Relaxed structures: Pnma Ca2Si(100) on Pnma Ca2Ge(100)

1 cell of Ca2Si(100) on 1 of Ca2Ge(100), with [010] along [010]; the film is strained by +0.3% and +0.0% in the plane and −0.2% along its normal. The learned potential PET-MAD placed the film on the substrate, for up to three pairs of terminations. DFT then relaxed up to 6 Å on each side of the interface, with the rest of the substrate held and the rest of the film rigid, and the same atoms of each slab alone.

The interface (48 Ca, 12 Ge and 12 Si atoms), relaxed in r2SCAN+rVV10:
72
Lattice="4.8228 0 0 0 8.9986 0 0 0 57.6" pbc="T T F"
Ca 1.204 7.314 6.613
Ca 1.201 3.648 7.087
Ge 3.615 5.561 7.708
Ge 1.206 0.964 8.18
Ca 3.618 8.479 8.807
Ca 3.62 2.901 9.693
Ca 1.208 6.122 10.059
Ca 1.205 0.69 11.147
Ge 3.617 8.071 11.8
Ge 1.206 3.572 11.854
Ca 3.617 5.186 12.556
Ca 3.617 1.605 13.59
Ca 1.206 7.394 13.871
Ca 1.206 3.813 14.906
Ge 3.617 5.427 15.608
Ge 1.206 0.927 15.661
Ca 3.617 8.312 16.364
Ca 3.617 2.895 17.398
Ca 1.206 6.104 17.679
Ca 1.206 0.687 18.714
Ge 3.617 8.071 19.416
Ge 1.206 3.572 19.469
Ca 3.617 5.186 20.171
Ca 3.617 1.605 21.206
Ca 1.206 7.394 21.487
Ca 1.206 3.813 22.521
Ge 3.617 5.427 23.224
Ge 1.205 0.927 23.253
Ca 3.616 8.317 23.951
Ca 3.617 2.881 24.977
Ca 1.205 6.117 25.253
Ca 1.204 0.683 26.3
Ge 1.204 3.574 27.012
Ge 3.615 8.073 26.983
Ca 3.615 5.186 27.701
Ca 3.615 1.628 28.743
Ca 1.203 7.379 29.026
Ca 1.204 3.831 30.058
Si 3.615 5.44 30.736
Si 1.203 0.94 30.77
Ca 3.614 8.329 31.459
Ca 3.615 2.889 32.498
Ca 1.202 6.131 32.788
Ca 1.203 0.685 33.811
Si 1.203 3.578 34.539
Si 3.614 8.07 34.499
Ca 3.613 5.176 35.239
Ca 3.614 1.62 36.271
Ca 1.204 7.39 36.556
Ca 1.202 3.832 37.587
Si 1.202 0.928 38.33
Si 3.613 5.425 38.284
Ca 3.615 8.329 39.026
Ca 3.615 2.887 40.059
Ca 1.201 6.115 40.343
Ca 1.203 0.674 41.374
Si 1.203 3.578 42.117
Si 3.615 8.081 42.077
Ca 3.613 5.176 42.816
Ca 3.614 1.62 43.849
Ca 1.204 7.39 44.134
Ca 1.202 3.832 45.165
Si 1.202 0.928 45.907
Si 3.613 5.425 45.861
Ca 3.615 8.314 46.563
Ca 3.619 2.879 47.646
Ca 1.204 6.098 48.008
Ca 1.206 0.523 48.892
Si 3.617 8.051 49.53
Si 1.198 3.453 49.944
Ca 3.606 5.353 50.576
Ca 3.609 1.707 51.062

The slab of Pnma Ca2Ge(100) alone (24 Ca and 12 Ge atoms), relaxed in r2SCAN+rVV10:
36
Lattice="4.8228 0 0 0 8.9986 0 0 0 35.84" pbc="T T F"
Ca 1.204 7.314 7.006
Ca 1.201 3.648 7.48
Ge 3.615 5.561 8.101
Ge 1.206 0.964 8.573
Ca 3.618 8.479 9.2
Ca 3.62 2.901 10.086
Ca 1.208 6.122 10.452
Ca 1.205 0.69 11.54
Ge 1.206 3.572 12.247
Ge 3.617 8.071 12.193
Ca 3.617 5.186 12.949
Ca 3.617 1.605 13.983
Ca 1.206 7.394 14.264
Ca 1.206 3.813 15.299
Ge 3.617 5.427 16.001
Ge 1.206 0.927 16.055
Ca 3.617 8.312 16.757
Ca 3.617 2.895 17.791
Ca 1.206 6.104 18.072
Ca 1.206 0.687 19.107
Ge 3.617 8.071 19.809
Ge 1.206 3.572 19.862
Ca 3.617 5.186 20.565
Ca 3.617 1.605 21.599
Ca 1.206 7.394 21.88
Ca 1.206 3.813 22.914
Ge 1.204 0.955 23.63
Ge 3.617 5.427 23.617
Ca 3.616 8.305 24.323
Ca 3.617 2.889 25.397
Ca 1.204 6.088 25.794
Ca 1.204 0.539 26.67
Ge 3.615 8.062 27.285
Ge 1.203 3.46 27.727
Ca 3.614 5.382 28.402
Ca 3.614 1.726 28.85

The strained slab of Pnma Ca2Si(100) alone (24 Ca and 12 Si atoms), relaxed in r2SCAN+rVV10:
36
Lattice="4.8228 0 0 0 8.9986 0 0 0 35.84" pbc="T T F"
Ca 1.202 7.282 7.043
Ca 1.202 3.639 7.498
Si 3.613 5.555 8.164
Si 1.201 0.945 8.601
Ca 3.613 8.47 9.217
Ca 3.614 2.913 10.08
Ca 1.202 6.125 10.481
Ca 1.201 0.7 11.555
Si 1.201 3.587 12.242
Si 3.613 8.05 12.244
Ca 3.611 5.185 12.941
Ca 3.612 1.628 13.974
Ca 1.203 7.398 14.259
Ca 1.2 3.84 15.29
Si 1.201 0.936 16.032
Si 3.612 5.433 15.986
Ca 3.614 8.337 16.729
Ca 3.613 2.895 17.762
Ca 1.199 6.123 18.045
Ca 1.202 0.682 19.077
Si 1.201 3.587 19.819
Si 3.613 8.09 19.78
Ca 3.611 5.185 20.519
Ca 3.612 1.628 21.551
Ca 1.203 7.398 21.837
Ca 1.2 3.84 22.868
Si 1.201 0.936 23.61
Si 3.612 5.433 23.564
Ca 3.614 8.322 24.266
Ca 3.617 2.887 25.349
Ca 1.202 6.107 25.71
Ca 1.204 0.532 26.595
Si 3.616 8.06 27.232
Si 1.197 3.461 27.646
Ca 3.605 5.362 28.278
Ca 3.608 1.716 28.765
